Relaxed structures: F-43m CdSe(110) on I4/mmm CsAuCl3(100)

3 cells of CdSe(110) on 1 of CsAuCl3(100), with [1-1-2] along [010]; the film is strained by +1.8% and −2.1% in the plane and +0.3% along its normal. The learned potential PET-MAD placed the film on the substrate, for up to three pairs of terminations. DFT then relaxed up to 6 Å on each side of the interface, with the rest of the substrate held and the rest of the film rigid, and the same atoms of each slab alone.

The interface (14 Au, 33 Cd, 42 Cl, 14 Cs and 33 Se atoms), relaxed in r2SCAN+rVV10:
136
Lattice="7.3266 0 0 0 10.7788 0 0 0 64" pbc="T T F"
Cl 1.704 5.393 7.277
Cl 5.615 5.385 7.282
Au 7.322 0.002 8.841
Cl 7.315 2.284 8.799
Cl 0.002 8.498 8.791
Au 7.325 5.389 8.862
Cs 3.657 2.818 9.007
Cs 3.668 7.967 9.001
Cl 1.62 5.395 10.551
Cl 5.704 5.392 10.551
Cl 5.302 -0.001 10.918
Cl 2.017 10.776 10.925
Cs 0 2.683 12.591
Cl 3.665 3.078 12.59
Au 3.664 5.388 12.569
Cl 3.658 7.698 12.588
Cs 0.001 8.096 12.595
Au 3.663 10.776 12.604
Cl 2 0 14.276
Cl 5.327 0 14.276
Cl 1.664 5.389 14.612
Cl 5.663 5.389 14.612
Au 0 0 16.276
Cl 0 2.312 16.276
Cs 3.663 2.695 16.276
Au 0 5.389 16.276
Cs 3.663 8.084 16.276
Cl 0 8.467 16.276
Cl 1.664 5.389 17.939
Cl 5.663 5.389 17.939
Cl 2 0 18.275
Cl 5.327 0 18.275
Au 3.663 0 19.939
Cs 0 2.695 19.939
Cl 3.663 3.077 19.939
Au 3.663 5.389 19.939
Cl 3.663 7.702 19.939
Cs 0 8.084 19.939
Cl 2 0 21.602
Cl 5.327 0 21.602
Cl 1.664 5.389 21.939
Cl 5.663 5.389 21.939
Au 0 0 23.602
Cl 0 2.312 23.602
Cs 3.663 2.695 23.602
Au 0 5.389 23.602
Cs 3.663 8.084 23.602
Cl 0 8.467 23.602
Cl 1.664 5.389 25.266
Cl 5.663 5.389 25.266
Cl 2 0 25.602
Cl 5.327 0 25.602
Cs 7.313 2.687 27.181
Cl 3.649 3.056 27.183
Au 3.664 5.371 27.243
Au 3.664 0.01 27.269
Cl 3.692 7.684 27.308
Cs 0.018 8.05 27.269
Cl 1.979 0.012 28.902
Cl 5.304 10.764 28.952
Cl 1.611 5.262 29.283
Cl 5.61 5.135 29.355
Cl 0.228 8.281 30.739
Cs 3.432 2.678 30.817
Cs 3.75 7.774 30.905
Au 7.257 5.113 31.004
Au 6.608 10.092 31.739
Cl 5.63 4.931 32.669
Cl 1.591 5.082 32.652
Cl 5.568 1.056 32.809
Se 1.705 1.202 34.567
Se 6.533 8.364 34.632
Se 3.954 4.856 34.981
Cd 6.681 0.169 35.086
Cd 1.558 3.72 35.097
Cd 4.34 7.357 35.495
Cd 2.74 0.48 36.855
Cd 0.29 7.568 36.884
Se 5.268 1.248 37.026
Cd 5.216 3.879 37.055
Se 0.316 4.904 37.055
Se 2.725 8.577 37.092
Se 1.582 1.286 39.133
Se 6.458 8.455 39.138
Cd 6.437 0.328 39.211
Cd 1.534 3.93 39.202
Se 3.992 4.901 39.182
Cd 3.975 7.559 39.206
Cd 2.746 0.373 41.339
Se 5.212 1.309 41.337
Cd 5.188 3.966 41.339
Se 0.328 4.902 41.337
Cd 0.303 7.559 41.339
Se 2.77 8.495 41.337
Cd 6.409 0.373 43.505
Se 1.549 1.309 43.504
Cd 1.524 3.966 43.505
Se 3.991 4.902 43.504
Cd 3.967 7.559 43.505
Se 6.433 8.495 43.504
Cd 2.746 0.373 45.672
Se 5.212 1.309 45.671
Cd 5.188 3.966 45.672
Se 0.328 4.902 45.671
Cd 0.303 7.559 45.672
Se 2.77 8.495 45.671
Cd 6.409 0.373 47.839
Se 1.549 1.309 47.838
Cd 1.524 3.966 47.839
Se 3.991 4.902 47.838
Cd 3.967 7.559 47.839
Se 6.433 8.495 47.838
Cd 2.746 0.373 50.006
Se 5.212 1.309 50.004
Cd 5.188 3.966 50.006
Se 0.328 4.902 50.004
Cd 0.303 7.559 50.006
Se 2.77 8.495 50.004
Cd 6.438 0.343 52.119
Cd 1.553 3.936 52.119
Cd 3.995 7.529 52.119
Se 1.582 1.282 52.201
Se 4.024 4.874 52.201
Se 6.466 8.467 52.201
Se 5.223 1.297 54.279
Se 0.339 4.89 54.279
Se 2.781 8.483 54.279
Cd 2.758 0.366 54.442
Cd 5.2 3.959 54.442
Cd 0.316 7.552 54.442
Cd 6.778 0.055 55.95
Cd 1.894 3.648 55.95
Cd 4.336 7.241 55.95
Se 1.67 1.18 56.678
Se 4.112 4.773 56.678
Se 6.554 8.366 56.678

The slab of I4/mmm CsAuCl3(100) alone (14 Au, 42 Cl and 14 Cs atoms), relaxed in r2SCAN+rVV10:
70
Lattice="7.3266 0 0 0 10.7788 0 0 0 38.4" pbc="T T F"
Cl 1.704 5.393 6.539
Cl 5.615 5.385 6.543
Au 7.322 0.002 8.103
Cl 7.315 2.284 8.061
Au 7.325 5.389 8.124
Cl 0.002 8.498 8.052
Cs 3.657 2.818 8.268
Cs 3.668 7.967 8.262
Cl 1.62 5.395 9.812
Cl 5.704 5.392 9.813
Cl 5.302 -0.001 10.18
Cl 2.017 10.776 10.186
Au 3.664 5.388 11.831
Cl 3.658 7.698 11.85
Cs 0 2.683 11.853
Cl 3.665 3.078 11.852
Cs 0.001 8.096 11.857
Au 3.663 10.776 11.865
Cl 2 0 13.537
Cl 5.327 0 13.537
Cl 1.664 5.389 13.874
Cl 5.663 5.389 13.874
Au 0 0 15.537
Cl 0 2.312 15.537
Cs 3.663 2.695 15.537
Au 0 5.389 15.537
Cs 3.663 8.084 15.537
Cl 0 8.467 15.537
Cl 1.664 5.389 17.201
Cl 5.663 5.389 17.201
Cl 2 0 17.537
Cl 5.327 0 17.537
Au 3.663 0 19.201
Cs 0 2.695 19.201
Cl 3.663 3.077 19.201
Au 3.663 5.389 19.201
Cl 3.663 7.702 19.201
Cs 0 8.084 19.201
Cl 2 0 20.864
Cl 5.327 0 20.864
Cl 1.664 5.389 21.2
Cl 5.663 5.389 21.2
Au 0 0 22.864
Cl 0 2.312 22.864
Cs 3.663 2.695 22.864
Au 0 5.389 22.864
Cs 3.663 8.084 22.864
Cl 0 8.467 22.864
Cl 1.664 5.389 24.527
Cl 5.663 5.389 24.527
Cl 2 0 24.863
Cl 5.327 0 24.863
Au 3.663 -0.001 26.525
Cl 3.663 3.079 26.543
Au 3.661 5.388 26.539
Cl 3.659 7.697 26.547
Cs -0.001 2.675 26.554
Cs 7.325 8.103 26.559
Cl 2.014 10.777 28.187
Cl 5.311 10.776 28.187
Cl 1.621 5.384 28.574
Cl 5.696 5.386 28.572
Cs 3.656 2.829 30.136
Cs 3.66 7.941 30.139
Cl 7.32 2.273 30.295
Au 7.321 5.382 30.251
Cl 0.003 8.491 30.288
Au 7.325 10.771 30.278
Cl 1.679 5.38 31.843
Cl 5.636 5.382 31.843

The strained slab of F-43m CdSe(110) alone (33 Cd and 33 Se atoms), relaxed in r2SCAN+rVV10:
66
Lattice="7.3266 0 0 0 10.7788 0 0 0 35.84" pbc="T T F"
Se 1.654 1.173 6.914
Se 4.098 4.765 6.915
Se 6.539 8.358 6.916
Cd 6.764 0.045 7.642
Cd 1.882 3.639 7.643
Cd 4.324 7.231 7.643
Cd 2.749 0.354 9.148
Cd 5.191 3.947 9.15
Cd 0.306 7.54 9.15
Se 5.214 1.286 9.314
Se 0.329 4.879 9.314
Se 2.771 8.473 9.314
Se 1.571 1.272 11.387
Se 4.013 4.865 11.388
Se 6.455 8.458 11.388
Cd 6.428 0.333 11.473
Cd 1.544 3.925 11.473
Cd 3.986 7.519 11.473
Cd 2.733 0.365 13.587
Se 5.2 1.301 13.585
Cd 5.175 3.958 13.587
Se 0.316 4.894 13.585
Cd 0.291 7.551 13.587
Se 2.758 8.487 13.585
Cd 6.396 0.365 15.753
Se 1.537 1.301 15.752
Cd 1.512 3.958 15.753
Se 3.979 4.894 15.752
Cd 3.954 7.551 15.753
Se 6.421 8.487 15.752
Cd 2.733 0.365 17.92
Se 5.2 1.301 17.919
Cd 5.175 3.958 17.92
Se 0.316 4.894 17.919
Cd 0.291 7.551 17.92
Se 2.758 8.487 17.919
Cd 6.396 0.365 20.087
Se 1.537 1.301 20.086
Cd 1.512 3.958 20.087
Se 3.979 4.894 20.086
Cd 3.954 7.551 20.087
Se 6.421 8.487 20.086
Cd 2.733 0.365 22.254
Se 5.2 1.301 22.252
Cd 5.175 3.958 22.254
Se 0.316 4.894 22.252
Cd 0.291 7.551 22.254
Se 2.758 8.487 22.252
Cd 6.425 0.335 24.367
Se 1.569 1.273 24.449
Cd 1.541 3.928 24.367
Se 4.012 4.866 24.449
Cd 3.983 7.521 24.367
Se 6.454 8.459 24.449
Se 5.211 1.289 26.527
Se 0.326 4.882 26.527
Se 2.768 8.475 26.527
Cd 2.746 0.357 26.69
Cd 5.188 3.95 26.69
Cd 0.304 7.543 26.69
Cd 6.766 0.047 28.198
Cd 1.881 3.64 28.198
Cd 4.323 7.233 28.198
Se 1.657 1.172 28.926
Se 4.1 4.765 28.926
Se 6.542 8.358 28.926
